Relaxed structures: CdTe/Zn0.125Cd0.125Mg0.75S0.125Te0.875 on CdTe(001)

Each layer is strained to the substrate's lattice, and an alloy is one quasirandom cell.

Bulk Zn0.125Cd0.125Mg0.75S0.125Te0.875, strained in its (001) plane (2 Cd, 12 Mg, 2 S, 14 Te and 2 Zn atoms), relaxed in r2SCAN+rVV10:
32
Lattice="9.232 0 0 0 9.232 0 0 0 11.9829" pbc="T T T"
Mg 0.056 4.388 0.52
Zn 0.028 0.189 0.634
Mg 4.615 0.055 0.744
Mg 4.564 4.593 0.667
Te 7.048 0.017 2.12
Te 6.965 4.613 2.113
Te 2.208 0.117 2.187
Te 2.267 4.505 2.222
Zn 2.293 2.296 3.706
Mg 2.309 6.928 3.653
Mg 6.973 6.933 3.706
Cd 6.902 2.302 3.77
Te 0.12 2.325 5.226
Te 4.466 2.281 5.252
Te 0.052 6.919 5.257
Te 4.605 6.973 5.273
Cd 0.138 0.018 6.843
Mg 0.054 4.616 6.791
Mg 4.567 4.61 6.813
Mg 4.386 0.032 6.937
S 2.3 0.036 8.329
Te 6.909 0.033 8.264
Te 6.961 4.549 8.317
Te 2.277 4.581 8.421
Mg 2.251 7.147 9.624
Mg 2.126 2.073 9.781
Mg 6.947 6.93 9.776
Mg 7.151 2.248 9.924
Te 4.6 2.283 11.119
S 0.054 2.179 11.233
Te 4.553 6.971 11.198
Te 0.042 7.043 11.303

A superlattice of the two layers (27 Cd, 17 Mg, 2 S, 46 Te and 4 Zn atoms), relaxed in r2SCAN:
96
Lattice="9.232 0 0 0 9.232 0 0 0 37.5986" pbc="T T T"
Cd 0.019 0.013 0.843
Cd 4.598 4.645 0.763
Cd 4.607 9.221 0.778
Cd 0.026 4.618 0.862
Te 6.91 0.013 2.424
Te 6.901 4.615 2.42
Te 2.34 4.634 2.469
Te 2.332 9.225 2.46
Cd 2.324 2.31 4.078
Cd 6.914 2.315 4.068
Cd 2.315 6.932 4.107
Cd 6.917 6.929 4.052
Te -0.001 2.309 5.691
Te 4.622 2.308 5.718
Te 4.631 6.93 5.719
Te 9.218 6.929 5.703
Cd 9.23 0.007 7.338
Cd 4.621 4.619 7.344
Cd 9.231 4.615 7.33
Cd 4.622 0.003 7.352
Te 2.308 0.005 8.975
Te 6.928 0.005 8.983
Te 2.307 4.615 8.965
Te 6.929 4.614 8.971
Cd 2.315 2.314 10.609
Cd 6.92 2.315 10.612
Cd 2.312 6.921 10.598
Cd 6.923 6.921 10.603
Te 0.002 2.316 12.235
Te 0.003 6.917 12.226
Te 4.616 6.909 12.239
Te 4.618 2.322 12.256
Cd 0.001 9.23 13.848
Cd -0.001 4.619 13.871
Cd 4.621 4.621 13.912
Cd 4.619 9.225 13.858
Te 2.29 4.618 15.523
Te 6.947 4.631 15.534
Te 2.304 9.224 15.48
Te 6.932 9.212 15.484
Cd 2.284 2.286 17.125
Cd 6.951 2.282 17.112
Cd 2.274 6.939 17.14
Cd 6.965 6.944 17.176
Te 4.624 2.313 18.712
Te 4.604 6.922 18.745
Te 9.228 2.225 18.806
Te 0.02 7.006 18.848
Zn 0.025 0.017 20.304
Mg 4.605 0.016 20.258
Mg 4.617 4.602 20.279
Mg 9.227 4.602 20.314
Te 6.991 9.191 21.729
Te 2.249 0.064 21.795
Te 2.321 4.535 21.851
Te 6.906 4.656 21.853
Zn 2.303 2.283 23.287
Mg 2.334 6.925 23.322
Cd 6.899 2.254 23.375
Mg 6.893 6.972 23.416
Te 0.127 2.31 24.811
Te 4.463 2.261 24.861
Te 0.036 6.915 24.866
Te 4.572 6.968 24.989
Cd 0.145 0.014 26.448
Mg 0.031 4.601 26.382
Mg 4.573 4.565 26.444
Mg 4.385 0.053 26.577
S 2.299 0.038 27.94
Te 6.914 0.045 27.871
Te 6.961 4.548 27.933
Te 2.26 4.569 28.005
Mg 2.276 7.135 29.201
Mg 2.113 2.078 29.363
Mg 6.961 6.946 29.371
Mg 7.137 2.247 29.531
Te 4.58 2.269 30.715
S 0.055 2.186 30.805
Te 4.561 6.962 30.787
Te 0.066 7.043 30.869
Mg 0.084 4.393 32.059
Zn 0.034 0.192 32.176
Mg 4.559 4.58 32.235
Mg 4.6 0.04 32.325
Te 6.989 4.62 33.6
Te 7.054 0.029 33.656
Te 2.192 0.123 33.765
Te 2.26 4.509 33.796
Mg 2.247 6.936 35.219
Mg 6.999 6.921 35.185
Zn 2.279 2.304 35.294
Cd 6.945 2.343 35.275
Te 4.632 6.939 36.684
Te 0.098 2.323 36.819
Te 4.514 2.31 36.75
Te 9.229 6.924 36.83
